Relaxed crystal structures

BaMn2Sb2 (I4/mmm), relaxed in r2SCAN+rVV10:
{"group": "I4/mmm", "cell": {"a": 4.396, "c": 14.261}, "sites": [["Ba", "2a", 0, 0, 0], ["Mn", "4d", 0, 0.5, 0.25], ["Sb", "4e", 0, 0, 0.3643]]}

KMnSb (P4/nmm), relaxed in r2SCAN+rVV10:
{"group": "P4/nmm", "origin": 2, "cell": {"a": 4.625, "c": 8.119}, "sites": [["K", "2c", 0.25, 0.25, 0.6507], ["Mn", "2a", 0.75, 0.25, 0], ["Sb", "2c", 0.25, 0.25, 0.1927]]}

ThMnSbN (P4/nmm), relaxed in r2SCAN+rVV10:
{"group": "P4/nmm", "origin": 2, "cell": {"a": 4.187, "c": 9.563}, "sites": [["Th", "2c", 0.25, 0.25, 0.1152], ["Mn", "2b", 0.75, 0.25, 0.5], ["Sb", "2c", 0.25, 0.25, 0.6802], ["N", "2a", 0.75, 0.25, 0]]}

Ba2Mn4SbP3 (P4mm), relaxed in r2SCAN+rVV10:
{"group": "P4mm", "cell": {"a": 4.096, "c": 13.394}, "sites": [["Ba", "1a", 0, 0, 0], ["Ba", "1b", 0.5, 0.5, 0.4772], ["Mn", "2c", 0.5, 0, 0.2372], ["Mn", "2c", 0.5, 0, 0.7145], ["P", "1b", 0.5, 0.5, 0.1373], ["P", "1a", 0, 0, 0.3366], ["P", "1a", 0, 0, 0.6153], ["Sb", "1b", 0.5, 0.5, 0.8451]]}

RbMn4SbP2 (P4mm), relaxed in r2SCAN+rVV10:
{"group": "P4mm", "cell": {"a": 4.121, "c": 10.305}, "sites": [["Rb", "1a", 0, 0, 0], ["Mn", "2c", 0.5, 0, 0.3274], ["Mn", "2c", 0.5, 0, 0.6067], ["P", "1b", 0.5, 0.5, 0.2051], ["P", "1a", 0, 0, 0.4687], ["Sb", "1b", 0.5, 0.5, 0.7723]]}

RbMn4P3 (P4/mmm), relaxed in r2SCAN+rVV10:
{"group": "P4/mmm", "cell": {"a": 4.049, "c": 9.81}, "sites": [["Rb", "1a", 0, 0, 0], ["Mn", "4i", 0, 0.5, 0.3513], ["P", "2h", 0.5, 0.5, 0.2199], ["P", "1b", 0, 0, 0.5]]}

SrMn2Sb2 (P-3m1), relaxed in r2SCAN+rVV10:
{"group": "P-3m1", "cell": {"a": 4.562, "c": 7.71}, "sites": [["Sr", "1a", 0, 0, 0], ["Mn", "2d", "1/3", "2/3", 0.6171], ["Sb", "2d", "1/3", "2/3", 0.2658]]}

Sr2Mn4SbP3 (P4mm), relaxed in r2SCAN+rVV10:
{"group": "P4mm", "cell": {"a": 4.027, "c": 12.916}, "sites": [["Sr", "1a", 0, 0, 0], ["Sr", "1b", 0.5, 0.5, 0.4752], ["Mn", "2c", 0.5, 0, 0.2357], ["Mn", "2c", 0.5, 0, 0.7111], ["P", "1b", 0.5, 0.5, 0.1304], ["P", "1a", 0, 0, 0.3403], ["P", "1a", 0, 0, 0.6065], ["Sb", "1b", 0.5, 0.5, 0.849]]}

Na3Mn3SbP2 (P4/nmm), relaxed in r2SCAN+rVV10:
{"group": "P4/nmm", "origin": 2, "cell": {"a": 4.161, "c": 21.121}, "sites": [["Na", "2c", 0.25, 0.25, 0.2308], ["Na", "2c", 0.25, 0.25, 0.5445], ["Na", "2c", 0.25, 0.25, 0.8657], ["Mn", "2a", 0.75, 0.25, 0], ["Mn", "4f", 0.75, 0.25, 0.3422], ["Sb", "2c", 0.25, 0.25, 0.0823], ["P", "2c", 0.25, 0.25, 0.4058], ["P", "2c", 0.25, 0.25, 0.7219]]}

Li5Mn2SbP2 (I4/mmm), relaxed in r2SCAN+rVV10:
{"group": "I4/mmm", "cell": {"a": 4.176, "c": 18.932}, "sites": [["Li", "2b", 0, 0, 0.5], ["Li", "8g", 0, 0.5, 0.0982], ["Mn", "4d", 0, 0.5, 0.25], ["Sb", "2a", 0, 0, 0], ["P", "4e", 0, 0, 0.3208]]}
